Relaxed crystal structures

Co2Zn3 (P4132), relaxed in r2SCAN:
{"group": "P4_132", "cell": {"a": 6.285}, "sites": [["Co", "8c", 0.065, 0.065, 0.065], ["Zn", "12d", 0.125, 0.2031, 0.4531]]}

Mg3Co2 (P4132), relaxed in r2SCAN:
{"group": "P4_132", "cell": {"a": 6.781}, "sites": [["Co", "8c", 0.0708, 0.0708, 0.0708], ["Mg", "12d", 0.125, 0.2023, 0.4523]]}

Mg3Co2 (P4132), relaxed in revTPSS:
{"group": "P4_132", "cell": {"a": 6.727}, "sites": [["Co", "8c", 0.0713, 0.0713, 0.0713], ["Mg", "12d", 0.125, 0.202, 0.452]]}

Sc3Fe2 (P4132), relaxed in r2SCAN:
{"group": "P4_132", "cell": {"a": 7.177}, "sites": [["Fe", "8c", 0.0762, 0.0762, 0.0762], ["Sc", "12d", 0.125, 0.2014, 0.4514]]}

Co2Pd3 (P4132), relaxed in r2SCAN:
{"group": "P4_132", "cell": {"a": 6.468}, "sites": [["Co", "8c", 0.0649, 0.0649, 0.0649], ["Pd", "12d", 0.125, 0.2021, 0.4521]]}

Ni2Pd3 (P4132), relaxed in r2SCAN:
{"group": "P4_132", "cell": {"a": 6.441}, "sites": [["Ni", "8c", 0.0641, 0.0641, 0.0641], ["Pd", "12d", 0.125, 0.2021, 0.4521]]}

Ni2Pt3 (P4132), relaxed in r2SCAN:
{"group": "P4_132", "cell": {"a": 6.485}, "sites": [["Ni", "8c", 0.0601, 0.0601, 0.0601], ["Pt", "12d", 0.125, 0.2018, 0.4518]]}

Ni2Cu3 (P4132), relaxed in r2SCAN:
{"group": "P4_132", "cell": {"a": 6.086}, "sites": [["Ni", "8c", 0.0635, 0.0635, 0.0635], ["Cu", "12d", 0.125, 0.2026, 0.4526]]}

Co2Pt3 (P4132), relaxed in r2SCAN:
{"group": "P4_132", "cell": {"a": 6.504}, "sites": [["Co", "8c", 0.0652, 0.0652, 0.0652], ["Pt", "12d", 0.125, 0.2022, 0.4522]]}

Ni2Pt3 (P-1), relaxed in r2SCAN:
{"group": "P-1", "cell": {"a": 4.651, "b": 4.658, "c": 7.056, "alpha": 71.27, "beta": 71.46, "gamma": 81.29}, "sites": [["Ni", "2i", 0.2445, 0.2522, 0.2535], ["Ni", "2i", 0.2464, 0.6447, 0.4488], ["Pt", "2i", 0.2426, 0.054, 0.6356], ["Pt", "2i", 0.2504, 0.8473, 0.0574], ["Pt", "2i", 0.2602, 0.4597, 0.8361]]}

Ni2Pt3 (I4/mmm), relaxed in r2SCAN:
{"group": "I4/mmm", "cell": {"a": 2.729, "c": 18.228}, "sites": [["Ni", "4e", 0, 0, 0.4026], ["Pt", "2a", 0, 0, 0], ["Pt", "4e", 0, 0, 0.193]]}
